Relaxed structures: Ir(001) on Ga2O3(100) (β-gallia structure)

The metal film is strained to fit the substrate, and the learned potential PET-MAD placed it. DFT then relaxed the substrate's upper half and the film's two nearest planes, with the rest of the film rigid.

The substrate's slab alone (32 Ga and 48 O atoms), relaxed in r2SCAN+rVV10:
80
Lattice="6.0645 5.7942 0 -6.0645 5.7942 0 0 0 28.952" pbc="T T F"
O -3.031 3.113 5.521
O 0.002 3.113 5.521
O 3.034 3.113 5.521
O -3.034 5.622 5.5
O -0.001 5.622 5.5
O 3.031 5.622 5.5
O 0.002 8.907 5.521
O -0.001 11.416 5.5
Ga -4.549 4.37 5.765
Ga -1.517 4.37 5.765
Ga 1.515 4.37 5.765
Ga 4.548 4.37 5.765
Ga 0.001 1.465 6.404
Ga -3.031 7.26 6.404
Ga 0.001 7.26 6.404
Ga 3.033 7.26 6.404
O -1.515 1.456 7.475
O 1.517 1.456 7.475
O -1.515 7.25 7.475
O 1.517 7.25 7.475
O -4.547 4.403 7.658
O -1.515 4.403 7.658
O 1.517 4.403 7.658
O 4.549 4.403 7.658
Ga -3.031 4.366 8.669
Ga 0.001 4.366 8.669
Ga 3.033 4.366 8.669
Ga 0.001 10.161 8.669
Ga -1.516 1.556 9.451
Ga 1.516 1.556 9.451
O 0 2.764 9.529
Ga -1.516 7.35 9.451
Ga 1.516 7.35 9.451
O -3.032 8.558 9.529
O 0 8.558 9.529
O 3.032 8.558 9.529
O 0 0.158 9.618
O -3.032 5.952 9.618
O 0 5.952 9.618
O 3.032 5.952 9.618
O -4.55 7.124 11.445
O -1.517 7.124 11.445
O 1.515 7.124 11.445
O 4.547 7.124 11.445
O -4.55 4.547 11.51
O -1.518 4.547 11.51
O 1.514 4.547 11.51
O 4.547 4.547 11.51
Ga -3.034 5.748 11.637
Ga -0.002 5.748 11.637
Ga 3.03 5.748 11.637
Ga -0.002 11.542 11.637
Ga -1.517 2.939 12.362
Ga 1.515 2.939 12.362
Ga -1.517 8.733 12.362
Ga 1.515 8.733 12.362
O -3.034 2.902 13.379
O -0.001 2.902 13.379
O 3.031 2.902 13.379
O -0.001 8.697 13.379
O -0.003 0.045 13.585
O -3.035 5.839 13.585
O -0.003 5.839 13.585
O 3.029 5.839 13.585
Ga -4.551 5.826 14.648
Ga -1.519 5.826 14.648
Ga 1.513 5.826 14.648
Ga 4.545 5.826 14.648
Ga -3.035 2.922 15.269
Ga -0.003 2.922 15.269
Ga 3.03 2.922 15.269
Ga -0.002 8.716 15.269
O -1.519 1.671 15.533
O 1.514 1.672 15.533
O -1.519 4.178 15.514
O 1.514 4.178 15.514
O -1.519 7.466 15.533
O 1.514 7.466 15.533
O -1.519 9.972 15.514
O 1.514 9.972 15.514

The strained film alone (36 Ir atoms), relaxed in r2SCAN+rVV10:
36
Lattice="6.0645 5.7942 0 -6.0645 5.7942 0 0 0 28.952" pbc="T T F"
Ir -0.618 1.925 18.034
Ir -2.639 3.856 18.034
Ir 1.404 3.856 18.034
Ir -4.661 5.788 18.034
Ir -0.618 5.788 18.034
Ir 3.425 5.788 18.034
Ir -2.639 7.719 18.034
Ir 1.404 7.719 18.034
Ir -0.618 9.65 18.034
Ir 1.404 1.925 19.79
Ir -0.617 3.857 19.79
Ir 3.426 3.857 19.79
Ir -2.639 5.788 19.79
Ir 1.404 5.788 19.79
Ir 5.447 5.788 19.79
Ir -0.617 7.719 19.79
Ir 3.426 7.719 19.79
Ir 1.404 9.651 19.79
Ir -0.616 1.926 21.679
Ir -2.638 3.857 21.679
Ir 1.405 3.857 21.679
Ir -4.659 5.789 21.679
Ir -0.616 5.789 21.679
Ir 3.427 5.789 21.679
Ir -2.638 7.72 21.679
Ir 1.405 7.72 21.679
Ir -0.616 9.652 21.679
Ir 1.405 1.926 23.596
Ir -0.616 3.857 23.596
Ir 3.427 3.857 23.596
Ir -2.638 5.789 23.596
Ir 1.405 5.789 23.596
Ir 5.448 5.789 23.596
Ir -0.616 7.72 23.596
Ir 3.427 7.72 23.596
Ir 1.405 9.652 23.596
